Relaxed structures: P63/mmc InSe(0001) on P63/mmc MnTe(0001)

2 cells of InSe(0001) on 2 of MnTe(0001), with [11-20] along [2-1-10]; the film is strained by +2.2% and +2.2% in the plane and −1.3% along its normal. The learned potential PET-MAD placed the film on the substrate, for up to three pairs of terminations. DFT then relaxed up to 6 Å on each side of the interface, with the rest of the substrate held and the rest of the film rigid, and the same atoms of each slab alone.

The strained slab of P63/mmc InSe(0001) alone (12 In and 12 Se atoms), relaxed in r2SCAN+rVV10:
24
Lattice="-2.0563 3.5617 0 -6.169 -3.5617 0 0 0 35.84" pbc="T T F"
Se -5.901 1.321 6.952
Se -1.789 1.322 6.952
In -7.958 0.136 8.174
In -3.845 0.135 8.175
In -7.963 0.127 10.974
In -3.85 0.127 10.974
Se -5.906 1.314 12.191
Se -1.794 1.314 12.191
Se -7.965 0.127 15.299
Se -3.852 0.127 15.299
In -5.908 1.313 16.52
In -1.796 1.313 16.52
In -5.914 1.318 19.318
In -1.802 1.318 19.318
Se -7.97 0.13 20.538
Se -3.857 0.13 20.538
Se -5.912 1.318 23.648
Se -1.799 1.318 23.648
In -7.968 0.131 24.868
In -3.856 0.131 24.868
In -7.969 0.118 27.668
In -3.856 0.118 27.668
Se -5.912 1.305 28.888
Se -1.799 1.305 28.888
